Relaxed surfaces of Ba4In2O (I41/amd)

Miller indices refer to the conventional cell with roughly a = 5.5 Å, c = 31.8 Å. A slab's termination, or an adsorbate's site, needn't be the most stable one. Unless it was free, the lattice is the bulk crystal's, which may come from another functional.

A (103) slab (24 Ba, 12 In and 6 O atoms), relaxed in r2SCAN+rVV10 with the first 14 atoms held:
42
Lattice="5.4764 0 0 -2.7382 17.3297 0 0 0 29.1726" pbc="T T F"
Ba -1.369 15.749 12.722
In 4.107 4.425 12.845
Ba 1.369 10.25 12.871
Ba 1.369 6.436 13.928
O 1.369 0.763 13.984
Ba 4.107 0.936 14.077
In -1.369 12.441 14.051
Ba 4.107 8.606 15.096
In 1.369 14.431 15.122
Ba 1.369 3.106 15.245
O 1.369 8.779 15.189
In 4.107 5.117 16.327
Ba -1.369 16.622 16.301
Ba 1.369 11.122 16.451
Ba 1.369 15.113 7.192
Ba 1.369 1.418 7.675
Ba 1.369 9.923 8.285
In 4.107 7.739 8.834
In -1.369 15.504 9.216
O 1.369 3.333 9.27
Ba 4.107 3.735 9.367
Ba 1.369 5.91 10.107
In 1.369 17.268 10.113
Ba -1.369 11.169 10.408
O 1.369 11.26 10.422
Ba 1.369 13.719 11.216
Ba 1.369 1.96 11.484
In 4.107 7.647 11.735
In 4.107 1.895 17.437
Ba 1.369 7.582 17.689
Ba -1.369 13.152 17.956
O -1.369 15.612 18.751
Ba 1.369 15.702 18.764
Ba 1.369 3.632 19.065
In -1.369 9.603 19.06
Ba 4.107 5.807 19.806
O 1.369 6.209 19.902
In 1.369 11.368 19.956
In 4.107 1.803 20.338
Ba -1.369 16.948 20.888
Ba 1.369 8.124 21.497
Ba -1.369 11.759 21.98

A (1 1 10) slab (40 Ba, 20 In and 10 O atoms), relaxed in r2SCAN+rVV10 with the first 26 atoms held:
70
Lattice="7.7448 0 0 0 24.6521 0 0 0 27.4755" pbc="T T F"
Ba 2.904 6.197 11.648
In 6.777 6.182 11.629
Ba 0.968 18.523 11.648
In 4.84 18.508 11.629
Ba 0.968 9.243 12.385
Ba 2.904 21.569 12.385
Ba 4.84 9.487 12.694
Ba 6.777 21.813 12.694
In 0.968 0.221 13.449
Ba 4.84 0.207 13.431
In 2.904 12.547 13.449
Ba 6.777 12.533 13.431
O 2.904 7.844 13.738
O 0.968 20.17 13.738
In 2.904 3.141 14.026
Ba 6.777 3.155 14.044
In 0.968 15.467 14.026
Ba 4.84 15.481 14.044
Ba 4.84 6.202 14.782
Ba 6.777 18.528 14.782
Ba 0.968 6.445 15.091
Ba 2.904 18.771 15.091
Ba 2.904 9.491 15.828
In 6.777 9.506 15.846
Ba 0.968 21.817 15.828
In 4.84 21.832 15.846
Ba 1.44 2.896 7.349
Ba 2.433 15.222 7.349
Ba 4.945 5.558 8.581
Ba 6.672 17.884 8.581
In 0.909 6.253 8.854
In 2.963 18.579 8.854
Ba 6.669 9.13 9.114
Ba 4.948 21.456 9.114
O 0.94 1.541 9.17
O 2.932 13.867 9.17
In 2.807 8.856 9.314
In 1.065 21.182 9.314
Ba 6.701 0.138 9.829
Ba 4.916 12.464 9.829
Ba 2.776 0.058 10.201
Ba 1.096 12.384 10.201
Ba 0.901 3.244 11.077
Ba 2.971 15.57 11.077
In 4.711 3.133 11.221
O 6.743 10.799 11.159
In 6.906 15.459 11.221
O 4.875 23.125 11.159
In 6.906 0.229 16.254
O 6.743 4.89 16.317
In 4.711 12.555 16.254
O 4.875 17.216 16.317
Ba 2.971 0.118 16.398
Ba 0.901 12.444 16.398
Ba 1.096 3.305 17.274
Ba 2.776 15.631 17.274
Ba 4.916 3.224 17.647
Ba 6.701 15.55 17.647
In 2.807 6.832 18.161
In 1.065 19.158 18.161
O 2.932 1.821 18.306
O 0.94 14.147 18.306
Ba 6.669 6.559 18.362
Ba 4.948 18.885 18.362
In 0.909 9.435 18.621
In 2.963 21.761 18.621
Ba 4.945 10.13 18.894
Ba 6.672 22.456 18.894
Ba 2.433 0.466 20.127
Ba 1.44 12.792 20.127

A (001) slab (8 Ba, 4 In and 2 O atoms), relaxed in r2SCAN+rVV10 with the first 5 atoms held:
14
Lattice="5.4764 0 0 0 5.4764 0 0 0 28.5946" pbc="T T F"
In 2.738 1.369 13.042
Ba 0 4.107 13.065
Ba 2.738 4.107 15.53
O 0 4.107 15.726
Ba 0 1.369 15.923
Ba 0 4.107 7.778
O 0 1.369 8.215
Ba 2.738 1.369 8.25
In 2.738 4.107 10.704
Ba 0 1.369 10.753
Ba 0 4.107 18.375
In 2.738 1.369 18.507
In 0 1.369 20.539
Ba 2.738 4.107 21.2

A (1 1 14) slab (48 Ba, 24 In and 12 O atoms), relaxed in r2SCAN+rVV10 with the first 32 atoms held:
84
Lattice="7.7448 0 0 0 31.1065 0 0 0 26.8544" pbc="T T F"
Ba 4.84 11.423 11.356
Ba 2.904 26.976 11.356
Ba 0.968 11.616 11.699
Ba 6.777 27.169 11.699
In 6.777 5.141 12.037
In 0.968 20.694 12.037
Ba 2.904 5.152 12.058
Ba 4.84 20.705 12.058
O 6.777 9.832 12.477
O 0.968 25.385 12.477
Ba 2.904 14.512 12.897
In 6.777 14.523 12.917
In 0.968 30.077 12.917
Ba 4.84 30.065 12.897
Ba 0.968 8.048 13.256
Ba 6.777 23.601 13.256
Ba 4.84 8.241 13.599
Ba 2.904 23.795 13.599
In 2.904 1.766 13.937
In 4.84 17.319 13.937
Ba 6.777 1.778 13.958
Ba 0.968 17.331 13.958
O 2.904 6.458 14.377
O 4.84 22.011 14.377
In 2.904 11.149 14.817
Ba 6.777 11.137 14.797
Ba 0.968 26.691 14.797
In 4.84 26.702 14.817
Ba 4.84 4.674 15.155
Ba 2.904 20.227 15.155
Ba 0.968 4.867 15.498
Ba 6.777 20.42 15.498
Ba 1.406 2.633 7.328
Ba 6.339 18.186 7.328
Ba 2.807 11.501 8.257
Ba 4.938 27.054 8.257
In 6.807 12.062 8.598
In 0.938 27.615 8.598
O 0.954 0.983 8.891
O 6.79 16.537 8.891
Ba 4.923 5.178 8.969
Ba 2.821 20.731 8.969
In 0.904 5.696 9.325
Ba 1.036 15.004 9.297
In 6.841 21.25 9.325
Ba 6.709 30.557 9.297
Ba 4.903 14.918 9.636
Ba 2.842 30.471 9.636
Ba 6.822 8.638 9.899
Ba 0.922 24.192 9.899
In 2.862 8.277 10.183
In 4.883 23.83 10.183
O 2.886 13.075 10.335
O 4.859 28.628 10.335
Ba 0.902 2.321 11.047
Ba 6.843 17.874 11.047
In 4.735 2.225 11.133
In 3.01 17.778 11.133
In 0.863 14.064 15.722
In 6.882 29.618 15.722
Ba 4.774 13.968 15.808
Ba 2.971 29.522 15.808
O 6.759 3.215 16.52
O 0.986 18.768 16.52
In 6.734 8.013 16.672
In 1.011 23.566 16.672
Ba 2.95 7.651 16.956
Ba 4.795 23.204 16.956
Ba 1.031 1.372 17.218
Ba 6.714 16.925 17.218
In 4.776 10.593 17.53
In 2.969 26.146 17.53
Ba 4.908 1.286 17.557
Ba 2.837 16.839 17.557
Ba 1.051 11.112 17.886
Ba 6.694 26.665 17.886
O 4.827 15.306 17.964
O 2.918 30.859 17.964
In 2.935 4.228 18.256
In 4.81 19.781 18.256
Ba 6.679 4.789 18.598
Ba 1.066 20.342 18.598
Ba 5.278 13.657 19.526
Ba 2.466 29.21 19.526

A (1 1 12) slab (40 Ba, 20 In and 10 O atoms), relaxed in r2SCAN+rVV10 with the first 28 atoms held:
70
Lattice="7.7448 0 0 3.8724 27.797 0 0 0 27.2283" pbc="T T F"
Ba 2.904 14.408 11.888
In 6.777 23.704 11.934
Ba 10.649 23.717 11.954
O 2.904 0.618 12.053
In 2.904 5.329 12.171
Ba 6.777 5.316 12.151
Ba 6.777 14.625 12.217
Ba 4.84 8.2 13.017
In 8.713 8.188 12.997
Ba 8.713 26.689 12.951
O 8.713 12.898 13.116
Ba 4.84 17.596 13.214
In 8.713 17.609 13.234
Ba 4.84 26.905 13.28
Ba 6.777 11.172 14.014
In 2.904 20.468 14.06
Ba 6.777 20.481 14.08
O 10.649 25.178 14.179
Ba 2.904 2.079 14.277
In 6.777 2.092 14.297
Ba 2.904 11.388 14.343
Ba 0.968 4.964 15.143
In 4.84 4.951 15.123
Ba 4.84 23.452 15.077
O 4.84 9.661 15.241
Ba 8.713 14.359 15.34
In 4.84 14.372 15.36
Ba 8.713 23.668 15.406
Ba 9.279 20.816 7.427
Ba 6.849 11.031 7.751
In 3.032 11.789 8.353
Ba 6.085 5.276 8.467
Ba 5.056 14.603 8.634
In 8.873 14.176 8.848
Ba 4.977 23.374 8.855
O 8.676 19.29 9.081
In 8.648 24.047 9.18
Ba 6.618 17.946 9.616
Ba 2.782 8.195 9.745
Ba 6.682 26.883 9.74
In 10.534 26.609 9.868
Ba 2.705 17.659 9.97
O 6.724 3.768 10.122
In 6.797 8.454 10.168
Ba 0.948 2.329 10.686
In 4.853 11.343 10.831
O 4.886 16.055 10.79
Ba 8.684 11.321 11.035
Ba 4.879 2.241 11.089
Ba 8.655 20.828 11.137
In 4.674 20.695 11.24
In 6.908 17.36 16.037
Ba 2.882 7.996 16.219
Ba 3.037 17.302 16.161
O 6.814 21.818 16.181
In 6.752 26.911 16.302
Ba 6.815 7.988 16.592
Ba 10.729 26.593 16.624
In 0.884 1.735 17.046
O 1.002 6.504 17.178
Ba 8.773 20.27 17.254
Ba 4.95 2.239 17.414
In 8.815 11.467 17.406
Ba 4.913 11.198 17.587
Ba 4.993 20.415 17.645
In 3.039 14.073 18.085
O 3.009 18.895 18.199
Ba 6.743 14.703 18.455
Ba 1.469 4.946 18.838
Ba 2.651 17.301 19.871

A (101) slab (16 Ba, 8 In and 4 O atoms), relaxed in r2SCAN+rVV10 with the first 12 atoms held:
28
Lattice="5.4764 0 0 -2.7382 15.5028 0 0 0 26.1731" pbc="T T F"
Ba 1.369 3.077 11.03
In 4.107 5.914 11.539
Ba 1.369 8.161 11.943
Ba -1.369 10.587 12.378
O 1.369 10.781 12.413
Ba 1.369 13.4 12.883
Ba 1.369 0.168 13.29
O 1.369 2.788 13.76
Ba 4.107 2.981 13.795
Ba 1.369 5.407 14.23
In 4.107 7.655 14.634
Ba 1.369 10.491 15.143
Ba 1.369 1.01 7.877
O 1.369 3.581 8.513
Ba 4.107 3.853 8.55
Ba 1.369 6.374 8.452
In -1.369 8.321 9.568
Ba 1.369 11.404 9.553
In -1.369 13.868 10.284
In 4.107 0.504 10.36
In -1.369 13.064 15.813
In 1.369 15.203 15.889
Ba 1.369 2.164 16.62
In 4.107 5.248 16.605
Ba -1.369 9.715 17.623
Ba 1.369 7.194 17.721
O 1.369 9.988 17.661
Ba 1.369 12.558 18.297

A (1 1 16) slab (56 Ba, 28 In and 14 O atoms), relaxed in r2SCAN+rVV10 with the first 35 atoms held:
98
Lattice="7.7448 0 0 3.8724 34.5332 0 0 0 27.6193" pbc="T T F"
Ba 0.968 1.993 11.998
In 4.84 2.003 12.019
Ba 6.777 30.053 12.001
O 2.904 12.873 12.178
In 4.84 23.743 12.336
Ba 8.713 23.753 12.357
Ba 10.649 30.227 12.354
Ba 4.84 11.049 12.857
In 2.904 17.533 12.875
Ba 6.777 17.523 12.854
O 4.84 28.403 13.033
Ba 2.904 4.749 13.212
In 6.777 4.739 13.191
Ba 8.713 11.223 13.21
Ba 10.649 26.579 13.712
In 4.84 33.063 13.731
Ba 8.713 33.052 13.71
O 6.777 9.399 13.889
In 8.713 20.269 14.047
Ba 4.84 20.279 14.068
Ba 6.777 26.753 14.065
Ba 0.968 7.575 14.568
Ba 2.904 14.049 14.565
In 6.777 14.059 14.586
O 8.713 24.929 14.744
In 2.904 1.265 14.903
Ba 6.777 1.276 14.924
Ba 4.84 7.749 14.921
Ba 6.777 23.105 15.423
Ba 4.84 29.579 15.421
In 8.713 29.589 15.442
O 2.904 5.925 15.6
In 4.84 16.795 15.758
Ba 8.713 16.805 15.779
Ba 2.904 23.279 15.776
Ba 2.441 21.503 7.497
Ba 6.701 14.771 8.104
O 4.632 3.717 8.291
Ba 2.719 2.36 8.424
Ba 8.61 8.555 8.428
In 2.862 15.361 8.48
Ba 8.797 30.317 8.893
Ba 6.672 2.777 9
In 4.892 9.313 8.963
O 2.917 19.778 8.972
In 4.864 30.772 9.249
Ba 4.907 18.242 9.261
Ba 6.693 23.948 9.271
Ba 4.458 5.775 9.527
Ba 2.84 11.976 9.578
Ba 8.773 18.128 9.655
In 2.958 24.443 9.653
O 0.959 0.828 9.812
In 6.723 11.523 9.871
Ba 10.734 33.588 10.159
O 6.747 16.255 10.283
In 0.851 5.434 10.404
Ba 4.789 27.339 10.397
Ba 6.743 33.612 10.533
In 8.75 26.979 10.654
O 8.742 31.742 11.099
Ba 2.973 20.993 11.197
Ba 8.588 14.537 11.321
In 6.876 20.888 11.287
In 2.786 8.368 11.517
Ba 4.751 14.78 11.453
Ba 6.71 8.098 11.638
Ba 6.781 10.7 16.149
Ba 4.759 4.028 16.321
In 2.795 10.426 16.292
Ba 0.856 4.268 16.467
In 10.751 32.443 16.507
Ba 6.849 32.349 16.582
O 4.841 21.511 16.717
In 4.869 26.337 17.115
Ba 2.913 19.765 17.187
In 8.591 13.392 17.407
Ba 8.658 25.98 17.387
O 6.74 2.565 17.517
Ba 6.812 19.749 17.689
In 6.706 7.321 17.921
Ba 4.386 12.976 17.999
Ba 1.019 0.684 18.127
O 8.531 17.748 18.144
In 6.833 28.886 18.122
Ba 2.839 6.867 18.202
Ba 4.896 0.57 18.519
In 8.734 22.521 18.505
Ba 10.563 29.369 18.501
Ba 6.651 15.982 18.555
In 4.847 9.593 18.787
O 6.779 33.564 18.81
Ba 4.896 23.023 18.912
In 2.855 3.456 19.304
Ba 8.529 10.304 19.42
Ba 2.445 16.672 19.501
Ba 6.693 4.043 19.677
Ba 6.286 31.831 20.268

A (118) slab (64 Ba, 32 In and 16 O atoms), relaxed in r2SCAN+rVV10 with the first 42 atoms held:
112
Lattice="15.4895 0 0 3.8724 21.7432 0 0 0 26.9508" pbc="T T F"
In 4.84 2.536 11.563
In 12.585 2.536 11.563
Ba 0.968 2.553 11.58
Ba 8.713 2.553 11.58
Ba 2.904 5.661 11.976
Ba 10.649 5.661 11.976
O 10.649 16.671 12.117
O 18.394 16.671 12.117
Ba 6.777 5.938 12.257
Ba 14.521 5.938 12.257
Ba 4.84 9.047 12.654
Ba 12.585 9.047 12.654
In 8.713 9.063 12.67
In 16.458 9.063 12.67
In 2.904 12.028 12.922
Ba 6.777 12.045 12.938
In 10.649 12.028 12.922
Ba 14.521 12.045 12.938
Ba 4.84 15.154 13.335
Ba 12.585 15.154 13.335
O 0.968 4.42 13.475
O 8.713 4.42 13.475
Ba 8.713 15.43 13.616
Ba 16.458 15.43 13.616
Ba 10.649 18.539 14.012
Ba 18.394 18.539 14.012
In 6.777 18.555 14.029
In 14.521 18.555 14.029
In 4.84 21.521 14.28
Ba 8.713 21.537 14.297
In 12.585 21.521 14.28
Ba 16.458 21.537 14.297
Ba 6.777 2.903 14.694
Ba 14.521 2.903 14.694
O 6.777 13.912 14.834
O 14.521 13.912 14.834
Ba 2.904 3.179 14.974
Ba 10.649 3.179 14.974
In 4.84 6.304 15.388
Ba 8.713 6.288 15.371
In 12.585 6.304 15.388
Ba 16.458 6.288 15.371
Ba 13.438 20.58 7.838
Ba 7.527 20.701 7.796
Ba 14.681 12.316 8.012
Ba 14.519 1.588 8.545
Ba 6.82 2.192 8.526
O 15.888 10.392 8.504
Ba 4.501 5.55 8.627
Ba 12.554 5.186 8.675
In 10.775 2.233 8.828
In 3.082 2.419 8.852
In 16.341 4.907 9.031
In 8.72 5.331 9.047
Ba 6.647 8.427 9.348
Ba 14.699 8.418 9.266
Ba 10.692 8.571 9.619
Ba 2.461 10.02 9.628
O 14.406 19.472 9.647
O 6.867 19.434 9.653
Ba 8.593 11.987 9.797
In 5.125 12.126 9.991
Ba 10.871 15.004 10
In 12.16 11.805 10.304
Ba 2.74 14.638 10.282
In 6.636 14.817 10.353
In 14.462 14.898 10.416
Ba 16.312 18.04 10.448
O 12.546 7.135 10.589
Ba 8.608 17.897 10.604
O 5.015 7.142 10.652
Ba 4.826 18.178 10.666
Ba 12.554 18.297 10.986
In 10.569 21.338 11.221
Ba 6.762 21.302 11.373
Ba 14.642 21.342 11.35
In 18.437 21.274 11.485
In 6.838 9.31 15.451
Ba 10.729 9.241 15.591
Ba 2.986 9.272 15.596
In 14.563 9.317 15.583
Ba 8.776 12.312 16.13
Ba 16.47 12.463 16.072
O 12.784 1.736 16.302
O 4.797 1.712 16.364
Ba 4.752 12.532 16.48
Ba 12.584 12.571 16.468
In 10.577 15.702 16.543
In 2.819 15.76 16.597
In 8.283 18.803 16.639
Ba 14.368 15.954 16.726
Ba 6.913 15.617 16.854
In 16.751 18.444 16.965
Ba 4.72 18.651 17.155
Ba 2.935 0.297 17.34
O 10.73 11.111 17.302
O 2.83 11.15 17.319
Ba 14.038 20.486 17.321
Ba 14.357 0.421 17.625
Ba 6.947 0.413 17.687
In 0.969 3.625 17.918
In 8.617 3.971 17.943
In 10.743 6.473 18.147
In 2.989 6.589 18.132
Ba 12.349 3.416 18.278
Ba 4.827 3.664 18.272
Ba 14.444 6.906 18.388
Ba 6.703 7.28 18.39
O 11.975 20.17 18.461
Ba 10.745 18.262 18.973
Ba 2.035 9.996 19.171
Ba 10.689 9.967 19.319

A (118) slab (32 Ba, 16 In and 8 O atoms), relaxed in r2SCAN+rVV10 with the first 21 atoms held:
56
Lattice="7.7448 0 0 3.8724 21.7432 0 0 0 26.5302" pbc="T T F"
In 6.777 6.837 11.282
Ba 2.904 6.853 11.299
Ba 8.713 9.962 11.696
O 8.713 20.972 11.836
Ba 4.84 10.239 11.976
Ba 6.777 13.347 12.373
In 2.904 13.364 12.39
In 8.713 16.329 12.641
Ba 4.84 16.346 12.658
Ba 6.777 19.455 13.055
O 2.904 8.721 13.195
Ba 10.649 19.731 13.335
In 0.968 1.113 13.749
Ba 4.84 1.097 13.732
In 2.904 4.078 14
Ba 6.777 4.095 14.017
Ba 4.84 7.204 14.414
O 4.84 18.213 14.554
Ba 8.713 7.48 14.694
Ba 2.904 10.589 15.091
In 6.777 10.605 15.108
Ba 1.364 3.113 7.381
Ba 4.836 6.086 8.287
Ba 6.953 9.506 8.286
In 8.563 6.53 8.568
In 2.961 9.519 8.757
Ba 4.931 12.595 8.997
O 0.953 2.004 9.361
Ba 8.765 12.957 9.388
Ba 3.268 16.303 9.454
Ba 8.531 19.175 9.821
In 7.02 16.034 9.881
In 4.897 19.224 10.137
Ba 6.816 0.576 10.207
O 6.794 11.484 10.27
Ba 2.874 0.823 10.62
Ba 0.873 3.89 11.07
In 4.801 3.861 11.16
In 4.763 13.603 15.139
Ba 8.6 13.574 15.335
Ba 10.675 16.618 15.822
O 6.683 6.198 16.071
Ba 6.883 16.93 16.144
In 8.859 20.09 16.274
In 6.929 1.172 16.445
Ba 4.741 19.951 16.612
Ba 3.081 1.453 17.027
O 8.703 15.461 17.029
Ba 4.264 5.16 17.468
Ba 8.189 4.35 17.591
In 2.736 8.444 17.8
Ba 6.697 8.083 17.852
In 8.681 10.957 17.915
O 2.62 3.587 17.978
Ba 4.913 11.673 18.095
Ba 9.014 14.433 19.075

A (109) slab (64 Ba, 32 In and 16 O atoms), relaxed in r2SCAN+rVV10 with the first 40 atoms held:
112
Lattice="10.9528 0 0 -2.7382 28.9854 0 0 0 27.3789" pbc="T T F"
Ba 1.369 27.922 11.937
Ba 6.845 27.922 11.937
In 1.369 8.628 11.984
In 6.845 8.628 11.984
O -1.369 28.026 12.104
O 4.107 28.026 12.104
Ba -1.369 18.426 12.205
Ba 4.107 18.426 12.205
Ba -1.369 21.969 12.724
Ba 4.107 21.969 12.724
O 4.107 12.369 12.825
O 9.584 12.369 12.825
In 4.107 2.782 12.945
In 9.584 2.782 12.945
Ba 1.369 12.473 12.992
Ba 6.845 12.473 12.992
Ba 4.107 6.312 13.445
Ba 9.584 6.312 13.445
In 1.369 16.111 13.666
In 6.845 16.111 13.666
Ba -1.369 25.802 13.713
Ba 4.107 25.802 13.713
Ba 4.107 9.938 14.099
Ba 9.584 9.938 14.099
In 1.369 19.629 14.146
In 6.845 19.629 14.146
Ba 1.369 0.442 14.367
Ba 6.845 0.442 14.367
Ba 1.369 23.266 14.82
Ba 6.845 23.266 14.82
In 1.369 3.972 14.867
In 6.845 3.972 14.867
O -1.369 23.37 14.987
O 4.107 23.37 14.987
Ba 4.107 13.77 15.088
Ba 9.584 13.77 15.088
Ba -1.369 17.313 15.607
Ba 4.107 17.313 15.607
O 4.107 7.713 15.708
O 9.584 7.713 15.708
Ba 7.016 5.854 8.024
Ba -1.344 18.884 8.379
Ba 4.083 18.875 8.377
Ba 1.372 8.988 8.455
Ba 6.847 9.767 8.455
Ba 3.521 3.762 8.552
Ba 9.831 3.316 8.726
In 6.857 25.503 8.672
In 6.844 28.463 8.657
In 4.067 0.281 8.816
O 7.297 3.84 9.215
Ba -1.563 22.885 9.176
Ba 4.304 22.881 9.169
In 1.382 12.852 9.344
O 1.297 3.599 9.389
In 6.841 13.109 9.495
Ba -1.053 26.75 9.591
Ba 3.805 26.745 9.65
In 4.352 7.446 10.004
O -1.35 17.12 9.998
O 4.081 17.118 10.001
In 9.408 7.532 10.095
Ba 1.369 16.75 10.095
Ba 6.846 16.793 10.099
Ba 6.859 1.536 10.469
Ba 4.072 10.977 10.58
Ba 9.621 11.022 10.57
In 1.368 20.719 10.564
In 6.847 20.603 10.658
Ba 1.38 1.43 10.848
Ba -1.36 14.603 11.139
Ba 4.099 14.596 11.144
In 1.374 24.085 11.157
Ba 1.259 5.173 11.306
In 6.841 24.213 11.378
Ba 6.913 5.003 11.473
Ba 1.403 7.648 15.688
Ba 6.816 7.83 15.723
In 1.37 26.946 15.845
In 6.847 26.877 15.864
Ba 9.562 1.418 16.448
Ba 4.106 21.161 16.495
Ba 4.067 1.524 16.628
In 6.765 11.483 16.586
In 1.396 11.573 16.598
Ba -1.345 20.878 16.771
Ba 9.526 5.112 17.006
In 6.902 15.024 16.978
In 1.291 15.052 17.003
Ba 4.224 5.177 17.336
Ba -1.361 24.607 17.266
Ba 4.094 24.654 17.308
O 4.127 18.859 17.612
In 4.115 28.113 17.629
In -1.415 28.124 17.651
O -1.668 18.507 17.869
Ba 9.724 8.979 17.98
Ba 3.934 9.206 17.976
Ba 6.566 18.821 18.195
O 9.591 2.986 18.384
O 4.667 3.05 18.388
Ba 1.912 18.769 18.412
Ba 9.486 12.863 18.477
In 1.388 22.703 18.493
In 6.84 22.77 18.469
Ba 4.1 13.531 18.685
In 1.317 6.573 18.894
Ba 6.966 2.629 19.048
Ba 0.939 2.866 19.121
Ba -1.392 16.651 19.268
Ba 1.345 26.538 19.374
Ba 6.842 26.498 19.403

A (1 1 16) slab (56 Ba, 28 In and 14 O atoms), relaxed in r2SCAN+rVV10 with the first 38 atoms held:
98
Lattice="7.7448 0 0 3.8724 34.5332 0 0 0 27.2805" pbc="T T F"
Ba 8.713 31.687 11.325
O 4.84 14.507 11.501
In 2.904 25.377 11.66
Ba 6.777 25.387 11.681
Ba 4.84 31.861 11.678
Ba 2.904 12.683 12.18
In 4.84 19.167 12.199
Ba 8.713 19.157 12.178
O 10.649 30.037 12.357
In 0.968 6.373 12.515
Ba 4.84 6.384 12.536
Ba 6.777 12.857 12.533
Ba 2.904 0.154 13.033
Ba 4.84 28.213 13.036
In 6.777 0.164 13.054
O 8.713 11.033 13.212
Ba 2.904 21.913 13.392
In 6.777 21.903 13.371
Ba 8.713 28.387 13.389
Ba 6.777 9.21 13.891
Ba 4.84 15.683 13.889
In 8.713 15.694 13.91
O 6.777 26.563 14.068
Ba 0.968 2.91 14.247
In 4.84 2.9 14.226
Ba 2.904 9.384 14.245
Ba 8.713 24.739 14.747
Ba 10.649 31.213 14.744
In 6.777 31.223 14.765
O 4.84 7.56 14.924
In 2.904 18.429 15.082
Ba 6.777 18.44 15.103
Ba 4.84 24.913 15.1
Ba 2.904 5.736 15.603
In 4.84 12.22 15.621
Ba 8.713 12.209 15.6
O 2.904 23.089 15.779
Ba 6.777 5.91 15.956
Ba 5.421 3.814 7.645
Ba 6.96 10.072 7.666
Ba 6.709 31.939 8.192
In 2.918 10.837 8.302
O 4.939 20.746 8.513
Ba 8.803 25.606 8.556
In 10.629 32.476 8.586
Ba 3.094 19.305 8.704
Ba 7.08 19.848 8.731
Ba 1.194 4.433 8.801
Ba 3.387 7.481 9.03
Ba 4.93 13.508 9.005
O 6.994 2.673 9.052
In 4.794 26.363 9.09
In 8.779 13.026 9.214
Ba 0.956 0.681 9.445
In 6.906 7.021 9.717
Ba 10.637 29.101 9.672
Ba 4.868 0.655 9.906
Ba 4.722 22.693 9.912
O 8.733 17.983 9.968
In 6.728 28.639 10.004
Ba 6.97 16.226 10.405
O 6.787 33.444 10.413
In 8.649 22.589 10.581
In 4.951 10.008 10.802
Ba 2.862 16.269 10.888
Ba 8.735 9.708 10.966
Ba 6.709 3.586 11.426
In 3.044 3.528 11.491
In 4.7 34.069 15.789
Ba 8.78 34.01 15.855
Ba 6.755 27.889 16.315
Ba 4.883 21.328 16.393
In 10.538 27.589 16.478
In 6.84 15.008 16.699
O 0.957 4.153 16.868
Ba 8.52 21.371 16.875
In 1.017 8.957 17.276
O 6.757 19.614 17.313
Ba 6.75 2.408 17.375
Ba 3.023 14.904 17.369
Ba 4.853 8.496 17.609
In 8.584 30.575 17.563
Ba 2.916 2.382 17.836
In 6.71 24.571 18.067
O 4.624 0.391 18.228
In 2.951 11.234 18.191
Ba 2.815 24.088 18.275
Ba 4.357 30.116 18.25
Ba 8.41 17.748 18.55
Ba 6.55 33.164 18.479
Ba 4.651 18.292 18.577
In 4.86 5.12 18.695
Ba 6.687 11.99 18.724
O 2.806 16.85 18.768
In 4.826 26.76 18.979
Ba 1.036 5.657 19.088
Ba 8.529 27.524 19.614
Ba 10.068 33.783 19.635
